Relaxed point defects in ErAl2 (Fd-3m)

Each is one defect in a periodic cell, named by the atoms that it adds and removes. Nearby atoms may have rearranged, and its site needn't be the most stable one. Unless it was free, the lattice is the bulk crystal's, which may come from another functional.

One interstitial H atom (Al8Er4H), relaxed in r2SCAN with the lattice free:
13
Lattice="-3.9055 -3.9019 0.0102 0.0249 -0.0044 -7.797 7.7621 0.0079 15.5692" pbc="T T T"
Er -2.842 -2.873 -6.818
Al -3.83 -3.877 -3.906
Al -1.884 -1.924 -3.889
Al -1.866 -3.879 -1.977
Er -0.895 -0.962 -0.976
H 0.586 -0.948 0.524
Al 0.01 -1.964 1.997
Er 3 -0.956 2.931
Er 1.028 -2.886 4.866
Al 3.966 -1.921 5.812
Al 2.035 -1.961 7.735
Al 0.03 -3.878 7.79
Al 1.963 -3.841 9.747
